Relaxed crystal structures

AgMg2GaSe4 (Pmn21), relaxed in r2SCAN+rVV10:
{"group": "Pmn2_1", "cell": {"a": 8.423, "b": 7.076, "c": 6.801}, "sites": [["Mg", "4b", 0.252, 0.3264, 0], ["Ag", "2a", 0, 0.8391, 1.0005], ["Ga", "2a", 0, 0.177, 0.4986], ["Se", "2a", 0, 0.8539, 0.3895], ["Se", "2a", 0, 0.1868, 0.8524], ["Se", "4b", 0.2352, 0.3304, 0.3775]]}

Li2MgGeSe4 (Pmn21), relaxed in r2SCAN+rVV10:
{"group": "Pmn2_1", "cell": {"a": 8.037, "b": 7.164, "c": 6.637}, "sites": [["Li", "4b", 0.2553, 0.3285, 0], ["Mg", "2a", 0, 0.8518, 0.9937], ["Ge", "2a", 0, 0.1711, 0.5004], ["Se", "2a", 0, 0.8613, 0.3837], ["Se", "2a", 0, 0.1842, 0.8555], ["Se", "4b", 0.2366, 0.3333, 0.3812]]}

Li2MgGeSe4 (P21), relaxed in r2SCAN+rVV10:
{"group": "P2_1", "cell": {"a": 7.007, "b": 6.633, "c": 8.3, "beta": 90.49}, "sites": [["Mg", "2a", 0.3177, 0, 0.0052], ["Li", "2a", 0.3268, 0.0043, 0.4962], ["Li", "2a", 0.8438, 0.9938, 0.7293], ["Ge", "2a", 0.1753, 0.5026, 0.7485], ["Se", "2a", 0.8596, 0.3798, 0.7463], ["Se", "2a", 0.1808, 0.8585, 0.7452], ["Se", "2a", 0.3258, 0.3922, 0.9952], ["Se", "2a", 0.3351, 0.3804, 0.5261]]}

Li2MgSnSe4 (P21), relaxed in r2SCAN+rVV10:
{"group": "P2_1", "cell": {"a": 7.172, "b": 6.769, "c": 8.407, "beta": 90.15}, "sites": [["Mg", "2a", 0.3239, 0, 0.0035], ["Li", "2a", 0.3336, 0.0065, 0.498], ["Li", "2a", 0.8412, 0.9989, 0.7373], ["Sn", "2a", 0.1703, 0.5048, 0.7438], ["Se", "2a", 0.8387, 0.3767, 0.7465], ["Se", "2a", 0.1758, 0.8797, 0.7466], ["Se", "2a", 0.3308, 0.3848, 0.0022], ["Se", "2a", 0.3366, 0.3781, 0.5056]]}

Li2CdSiSe4 (P21), relaxed in r2SCAN+rVV10:
{"group": "P2_1", "cell": {"a": 6.986, "b": 6.642, "c": 8.247, "beta": 91.14}, "sites": [["Cd", "2a", 0.3101, 0, 0.009], ["Li", "2a", 0.3274, 0.0046, 0.4984], ["Li", "2a", 0.8441, 0.9901, 0.7224], ["Si", "2a", 0.1781, 0.499, 0.7492], ["Se", "2a", 0.8741, 0.3751, 0.7375], ["Se", "2a", 0.1768, 0.8419, 0.7395], ["Se", "2a", 0.3168, 0.4031, 0.9948], ["Se", "2a", 0.3368, 0.3781, 0.5376]]}

Li2HgSiSe4 (P21), relaxed in r2SCAN+rVV10:
{"group": "P2_1", "cell": {"a": 6.998, "b": 6.661, "c": 8.23, "beta": 91.48}, "sites": [["Hg", "2a", 0.298, 0, 0.0126], ["Li", "2a", 0.3307, 0.0026, 0.4995], ["Li", "2a", 0.8448, 0.9837, 0.7257], ["Si", "2a", 0.1806, 0.4944, 0.7491], ["Se", "2a", 0.8773, 0.3682, 0.7329], ["Se", "2a", 0.1772, 0.8364, 0.7373], ["Se", "2a", 0.3199, 0.4025, 0.9951], ["Se", "2a", 0.3361, 0.3745, 0.5359]]}

Li2MgSnSe4 (P212121), relaxed in r2SCAN+rVV10:
{"group": "P2_12_12_1", "cell": {"a": 14.456, "b": 8.652, "c": 6.679}, "sites": [["Mg", "4a", 0.1637, 0.4975, 0.5751], ["Li", "4a", 0.1689, -0.0118, 0.5889], ["Li", "4a", 0.4265, 0.7647, 0.4231], ["Sn", "4a", 0.4149, 0.2419, 0.5823], ["Se", "4a", 0.3364, 0.4954, 0.4682], ["Se", "4a", 0.3314, 0.0089, 0.4656], ["Se", "4a", 0.0824, 0.2394, 0.5194], ["Se", "4a", 0.0913, 0.7489, 0.4626]]}

Li2MgSnSe4 (Pc), relaxed in r2SCAN+rVV10:
{"group": "Pc", "cell": {"a": 6.766, "b": 7.172, "c": 10.77, "beta": 128.73}, "sites": [["Li", "2a", 0, 0.1572, 0], ["Li", "2a", 0.2491, 0.3302, 0.7537], ["Mg", "2a", 0.7434, 0.3282, 0.2475], ["Sn", "2a", 0.4943, 0.1704, 0.5002], ["Se", "2a", 0.1232, 0.1772, 0.5039], ["Se", "2a", 0.3655, 0.3335, 0.2508], ["Se", "2a", 0.6194, 0.161, 0.9973], ["Se", "2a", 0.8679, 0.3323, 0.7482]]}
